Relaxed structures from a DFT study of the reaction SiH2Cl* + H* → SiH2* + HCl(g) (elimination from an adsorbed fragment; the group's Cl leaves with the other site's H) at two bonded surface atoms (Ge-SiH2Cl and Ge-H) on otherwise H-covered Ge(110)

They can include metastable forms and reference structures, such as a clean host or a free molecule. Learned potentials proposed many of the starting structures, and made any amorphous part.

A slab (Ge60H24Si), relaxed in r2SCAN+rVV10 with the first 24 atoms held:
85
Lattice="12.0007 0 0 0 11.3144 0 0 0 25" pbc="T T F"
H 0 0.889 6
H 4 0.889 6
H 8.001 0.889 6
H 2 3.354 6
H 6 3.354 6
H 10.001 3.354 6
H 0 6.546 6
H 4 6.546 6
H 8.001 6.546 6
H 2 9.011 6
H 6 9.011 6
H 10.001 9.011 6
Ge 0 0 7.257
Ge 4 0 7.257
Ge 8.001 0 7.257
Ge 2 4.243 7.257
Ge 6 4.243 7.257
Ge 10.001 4.243 7.257
Ge 0 5.657 7.257
Ge 4 5.657 7.257
Ge 8.001 5.657 7.257
Ge 2 9.9 7.257
Ge 6 9.9 7.257
Ge 10.001 9.9 7.257
Ge 0.004 1.417 9.235
Ge 3.995 1.425 9.228
Ge 8.004 1.423 9.232
Ge 1.996 2.837 9.249
Ge 6 2.829 9.238
Ge 10.007 2.831 9.24
Ge 0 7.062 9.244
Ge 3.996 7.068 9.237
Ge 8.008 7.074 9.236
Ge 1.998 8.484 9.235
Ge 5.999 8.474 9.227
Ge 10.009 8.49 9.241
Ge 0.013 0.029 11.243
Ge 3.981 0.022 11.23
Ge 8.016 0.001 11.226
Ge 6.001 4.245 11.227
Ge 10.002 4.234 11.238
Ge 3.986 5.646 11.221
Ge 0.009 5.655 11.246
Ge 8.006 5.654 11.221
Ge 1.994 9.903 11.223
Ge 5.992 9.94 11.189
Ge 10.023 9.907 11.235
Ge 2 4.219 11.268
Ge 5.988 8.424 13.141
Ge 7.992 1.427 13.208
Ge 0.046 1.471 13.225
Ge 3.962 1.483 13.189
Ge 5.997 2.839 13.232
Ge 3.974 7.032 13.228
Ge 8.028 7.066 13.213
Ge 1.996 8.474 13.203
Ge 10.028 8.471 13.212
Ge 10.018 2.839 13.254
Ge 0.015 7.031 13.264
Ge 1.996 2.973 13.39
Ge 5.953 10.047 14.917
Ge 3.933 0.023 15.172
Ge 11.987 0.023 15.178
Ge 5.986 4.299 15.177
Ge 10.054 4.298 15.207
Ge 0.135 5.589 15.24
Ge 3.934 5.633 15.242
Ge 8.02 5.637 15.182
Ge 1.959 9.918 15.164
Ge 10.026 9.897 15.186
Ge 8.022 11.276 15.212
Ge 2.034 4.037 15.669
H 5.287 8.352 16.327
H 4.05 0.876 16.445
H 6.009 3.394 16.427
H 9.985 3.376 16.443
H 8.009 6.57 16.411
H 11.96 6.57 16.425
H 1.977 9.061 16.44
H 7.921 0.843 16.469
H 11.996 0.874 16.46
H 10.028 9.033 16.459
Si 4.569 7.158 16.972
H 3.464 7.735 17.777
H 5.568 6.563 17.899

A slab (Ge60H24Si), relaxed in r2SCAN+rVV10 with the first 24 atoms held:
85
Lattice="12.0007 0 0 0 11.3144 0 0 0 25" pbc="T T F"
H 0 0.889 6
H 4 0.889 6
H 8.001 0.889 6
H 2 3.354 6
H 6 3.354 6
H 10.001 3.354 6
H 0 6.546 6
H 4 6.546 6
H 8.001 6.546 6
H 2 9.011 6
H 6 9.011 6
H 10.001 9.011 6
Ge 0 0 7.257
Ge 4 0 7.257
Ge 8.001 0 7.257
Ge 2 4.243 7.257
Ge 6 4.243 7.257
Ge 10.001 4.243 7.257
Ge 0 5.657 7.257
Ge 4 5.657 7.257
Ge 8.001 5.657 7.257
Ge 2 9.9 7.257
Ge 6 9.9 7.257
Ge 10.001 9.9 7.257
Ge 0.001 1.423 9.234
Ge 3.997 1.42 9.234
Ge 7.999 1.427 9.228
Ge 5.995 2.833 9.233
Ge 10.001 2.831 9.234
Ge 0.005 7.067 9.233
Ge 7.999 7.068 9.234
Ge 2.002 8.48 9.234
Ge 5.998 8.478 9.235
Ge 10.001 8.472 9.228
Ge 2.002 2.84 9.256
Ge 3.997 7.06 9.255
Ge 8.009 0.006 11.208
Ge 5.998 4.244 11.226
Ge 10.001 4.242 11.228
Ge 0.002 5.656 11.226
Ge 7.999 5.657 11.228
Ge 1.997 9.906 11.215
Ge 6.011 9.911 11.211
Ge 9.99 9.893 11.207
Ge 4.002 11.309 11.215
Ge 11.988 11.303 11.21
Ge 2.001 4.233 11.283
Ge 3.999 5.666 11.282
Ge 4.027 1.379 13.222
Ge 8.015 1.401 13.209
Ge 11.973 1.37 13.22
Ge 1.995 2.729 13.24
Ge 6.018 2.802 13.192
Ge 10.004 2.826 13.221
Ge 7.995 7.073 13.22
Ge 11.981 7.097 13.19
Ge 4.004 7.171 13.239
Ge 1.971 8.52 13.22
Ge 6.027 8.529 13.22
Ge 9.984 8.499 13.208
Ge 1.992 4.23 15.143
Ge 5.974 4.243 15.133
Ge 0.022 5.659 15.134
Ge 4.006 5.675 15.145
Ge 10.015 4.275 15.18
Ge 7.984 5.625 15.179
Ge 1.992 9.922 15.208
Ge 6.017 9.925 15.213
Ge 9.99 9.901 15.2
Ge 4.007 11.289 15.208
Ge 8.011 11.311 15.2
Ge 11.983 11.288 15.212
H 3.999 0.898 16.442
H 8.029 0.912 16.439
H 11.973 0.898 16.444
H 5.957 3.36 16.396
H 10.036 3.388 16.44
H 0.038 6.543 16.397
H 7.963 6.512 16.439
H 2 8.996 16.441
H 6.027 9 16.445
H 9.975 8.985 16.439
Si 2.997 4.954 17.165
H 3.908 4.127 17.996
H 2.084 5.779 17.996
